Relaxed surfaces of NiPt (R-3m)

Miller indices refer to the conventional cell with roughly a = 2.7 Å, c = 12.7 Å. A slab's termination, or an adsorbate's site, needn't be the most stable one. Unless it was free, the lattice is the bulk crystal's, which may come from another functional.

A (01-12) slab (4 Ni and 4 Pt atoms, net moment 5 μB), relaxed in r2SCAN:
8
Lattice="2.7017 0 0 0 4.5139 0 0 0 20.8068" pbc="T T F"
Ni 0 0.033 7.149
Pt 1.351 2.337 7.122
Pt 0 1.445 9.308
Ni 1.351 3.689 9.311
Pt 1.351 0.644 11.499
Ni 0 2.913 11.496
Ni 1.351 2.056 13.657
Pt 0 4.265 13.684

A (01-12) slab with O added as an adsorbate (16 Ni, 1 O and 16 Pt atoms, net moment 19.7 μB), relaxed in r2SCAN with the first 16 atoms held:
33
Lattice="5.4034 4.5139 0 -5.4034 4.5139 0 0 0 20.8068" pbc="T T F"
Ni 0 0.033 5.899
Pt -1.351 2.337 5.872
Pt 1.351 2.337 5.872
Ni -2.702 4.547 5.899
Ni 0 4.547 5.899
Ni 2.702 4.547 5.899
Pt -1.351 6.851 5.872
Pt 1.351 6.851 5.872
Pt 0 1.445 8.058
Ni -4.053 3.689 8.061
Ni -1.351 3.689 8.061
Ni 1.351 3.689 8.061
Ni 4.053 3.689 8.061
Pt -2.702 5.959 8.058
Pt 0 5.959 8.058
Pt 2.702 5.959 8.058
Ni -2.707 2.923 10.236
Ni 0.007 2.909 10.245
Ni 2.694 2.909 10.245
Pt -4.053 5.187 10.242
Pt 1.351 5.162 10.244
Ni 0.006 7.437 10.236
Pt -1.335 5.153 10.266
Pt 4.036 5.153 10.266
Ni -1.401 2.072 12.386
Pt -2.718 4.299 12.423
Ni -1.301 6.586 12.386
Ni 1.351 6.623 12.375
Pt 0.017 8.813 12.423
Ni 1.351 2.035 12.454
Pt -0.057 4.306 12.478
Pt 2.758 4.306 12.478
O 1.351 3.424 13.665

A (01-12) slab with O added as an adsorbate (16 Ni, 1 O and 16 Pt atoms, net moment 20.7 μB), relaxed in r2SCAN with the first 16 atoms held:
33
Lattice="5.4034 4.5139 0 -5.4034 4.5139 0 0 0 20.8068" pbc="T T F"
Ni 0 0.033 5.899
Pt -1.351 2.337 5.872
Pt 1.351 2.337 5.872
Ni -2.702 4.547 5.899
Ni 0 4.547 5.899
Ni 2.702 4.547 5.899
Pt -1.351 6.851 5.872
Pt 1.351 6.851 5.872
Pt 0 1.445 8.058
Ni -4.053 3.689 8.061
Ni -1.351 3.689 8.061
Ni 1.351 3.689 8.061
Ni 4.053 3.689 8.061
Pt -2.702 5.959 8.058
Pt 0 5.959 8.058
Pt 2.702 5.959 8.058
Ni -2.702 2.93 10.194
Ni -0.001 2.912 10.239
Ni 2.702 2.924 10.219
Ni 0.001 7.426 10.239
Pt -4.05 5.165 10.254
Pt -1.353 5.165 10.254
Pt 1.358 5.182 10.261
Pt 4.045 5.182 10.261
Ni 1.332 2.004 12.415
Pt 0.023 4.222 12.413
Pt 2.702 4.153 12.418
Pt -2.702 4.263 12.447
Ni -1.332 6.518 12.415
Pt -0.023 8.735 12.413
Ni -1.286 1.962 12.526
Ni 1.286 6.476 12.526
O -2.702 2.559 13.566

A (01-12) slab with O added as an adsorbate (16 Ni, 1 O and 16 Pt atoms, net moment 20.2 μB), relaxed in r2SCAN with the first 16 atoms held:
33
Lattice="5.4034 4.5139 0 -5.4034 4.5139 0 0 0 20.8068" pbc="T T F"
Ni 0 0.033 5.899
Pt -1.351 2.337 5.872
Pt 1.351 2.337 5.872
Ni -2.702 4.547 5.899
Ni 0 4.547 5.899
Ni 2.702 4.547 5.899
Pt -1.351 6.851 5.872
Pt 1.351 6.851 5.872
Pt 0 1.445 8.058
Ni -4.053 3.689 8.061
Ni -1.351 3.689 8.061
Ni 1.351 3.689 8.061
Ni 4.053 3.689 8.061
Pt -2.702 5.959 8.058
Pt 0 5.959 8.058
Pt 2.702 5.959 8.058
Ni 0 2.884 10.243
Pt -4.059 5.136 10.25
Pt -1.357 5.133 10.227
Pt 1.356 5.133 10.227
Pt 4.059 5.136 10.25
Ni -2.694 2.884 10.261
Ni 2.694 2.884 10.261
Ni 0 7.401 10.279
Pt -2.672 4.236 12.42
Pt 2.672 4.236 12.42
Pt 0 4.363 12.419
Ni -1.37 6.569 12.369
Ni 1.37 6.569 12.369
Ni -1.377 2.077 12.486
Ni 1.377 2.077 12.487
Pt 0 8.693 12.51
O -0.001 1.455 13.53
